Relaxed structures: I41/amd HfSiO4(100) on F-43m InAs(110)

2 cells of HfSiO4(100) on 3 of InAs(110), with [001] along [001]; the film is strained by +2.1% and −1.5% in the plane and −0.3% along its normal. The learned potential PET-MAD placed the film on the substrate, for up to three pairs of terminations. DFT then relaxed up to 6 Å on each side of the interface, with the rest of the substrate held and the rest of the film rigid, and the same atoms of each slab alone.

The strained slab of I41/amd HfSiO4(100) alone (24 Hf, 96 O and 24 Si atoms), relaxed in r2SCAN+rVV10:
144
Lattice="0 6.0877 0 -12.914 0 0 0 0 32" pbc="T T F"
O -12.906 4.603 6.665
O -6.449 4.603 6.665
O -9.678 5.594 6.665
O -3.221 5.594 6.665
O -11.737 0.903 7.704
O -7.618 0.904 7.701
O -5.28 0.903 7.704
O -1.161 0.904 7.701
O -10.847 3.206 7.704
O -8.509 3.205 7.702
O -4.39 3.206 7.704
O -2.052 3.205 7.702
Si -9.678 4.375 7.708
Si -3.221 4.375 7.708
Si -12.907 5.822 7.708
Si -6.45 5.822 7.708
Hf -9.678 1.217 7.879
Hf -3.221 1.217 7.879
Hf -12.907 2.892 7.879
Hf -6.45 2.892 7.879
O -12.91 4.832 9.055
O -6.453 4.832 9.055
O -9.675 5.365 9.055
O -3.218 5.365 9.055
O -9.68 1.694 9.889
O -3.223 1.694 9.889
O -12.905 2.416 9.889
O -6.448 2.416 9.889
O -11.706 0.212 11.094
O -7.653 0.223 11.098
O -5.249 0.212 11.094
O -1.196 0.224 11.098
Si -12.903 1.312 11.096
Si -6.446 1.312 11.096
Si -9.682 2.798 11.097
Si -3.225 2.798 11.097
O -10.879 3.898 11.094
O -8.474 3.887 11.098
O -4.422 3.898 11.094
O -2.017 3.887 11.098
Hf -12.907 4.367 11.093
Hf -6.45 4.367 11.093
Hf -9.678 5.831 11.093
Hf -3.221 5.831 11.093
O -9.702 1.729 12.312
O -3.245 1.729 12.312
O -12.882 2.381 12.312
O -6.425 2.381 12.312
O -6.471 4.771 13.151
O -0.014 4.771 13.151
O -9.659 5.427 13.152
O -3.202 5.427 13.152
O -11.697 0.854 14.368
O -7.634 0.866 14.365
O -5.24 0.854 14.368
O -1.177 0.866 14.365
Hf -9.672 1.299 14.366
Hf -3.215 1.299 14.366
Hf -12.912 2.809 14.367
Hf -6.455 2.809 14.367
O -8.493 3.245 14.363
O -2.036 3.245 14.363
O -10.887 3.256 14.369
O -4.431 3.256 14.369
Si -9.681 4.348 14.366
Si -3.224 4.348 14.366
Si -12.903 5.85 14.366
Si -6.446 5.85 14.366
O -6.473 4.773 15.581
O -0.016 4.773 15.581
O -9.654 5.425 15.581
O -3.197 5.425 15.581
O -9.7 1.728 16.42
O -3.243 1.728 16.42
O -12.887 2.383 16.42
O -6.43 2.383 16.42
O -11.721 0.201 17.632
O -7.659 0.212 17.638
O -5.264 0.201 17.632
O -1.202 0.212 17.638
Si -12.91 1.304 17.634
Si -6.453 1.304 17.634
Si -9.675 2.806 17.634
Si -3.218 2.806 17.634
O -10.863 3.91 17.633
O -8.468 3.897 17.637
O -4.406 3.91 17.633
O -2.011 3.897 17.637
Hf -12.901 4.343 17.635
Hf -6.444 4.343 17.635
Hf -9.683 5.853 17.635
Hf -3.226 5.853 17.635
O -9.702 1.729 18.849
O -3.245 1.729 18.849
O -12.882 2.381 18.849
O -6.425 2.381 18.849
O -6.471 4.771 19.689
O -0.014 4.771 19.689
O -9.659 5.427 19.689
O -3.202 5.427 19.689
O -11.706 0.844 20.902
O -5.249 0.844 20.902
O -7.649 0.855 20.904
O -1.192 0.855 20.904
Hf -9.679 1.323 20.912
Hf -3.222 1.323 20.912
Hf -12.907 2.786 20.912
Hf -6.45 2.786 20.912
O -10.88 3.266 20.904
O -8.481 3.254 20.902
O -4.423 3.266 20.904
O -2.024 3.254 20.902
Si -9.675 4.355 20.904
Si -3.218 4.355 20.904
Si -12.911 5.842 20.904
Si -6.454 5.842 20.904
O -12.91 4.739 22.112
O -6.453 4.739 22.112
O -9.678 5.458 22.111
O -3.221 5.458 22.111
O -9.68 1.786 22.949
O -3.223 1.786 22.949
O -12.907 2.324 22.949
O -6.45 2.324 22.949
Hf -12.906 4.249 24.119
Hf -6.449 4.249 24.119
Hf -9.678 5.943 24.119
Hf -3.221 5.943 24.119
O -11.737 0.162 24.301
O -7.621 0.163 24.304
O -5.28 0.162 24.301
O -1.164 0.163 24.304
Si -12.907 1.329 24.296
Si -6.45 1.329 24.296
Si -9.679 2.778 24.297
Si -3.221 2.778 24.297
O -10.847 3.948 24.305
O -8.507 3.945 24.303
O -4.39 3.948 24.305
O -2.05 3.945 24.303
O -9.678 1.568 25.343
O -3.221 1.568 25.343
O -12.906 2.54 25.343
O -6.449 2.54 25.343
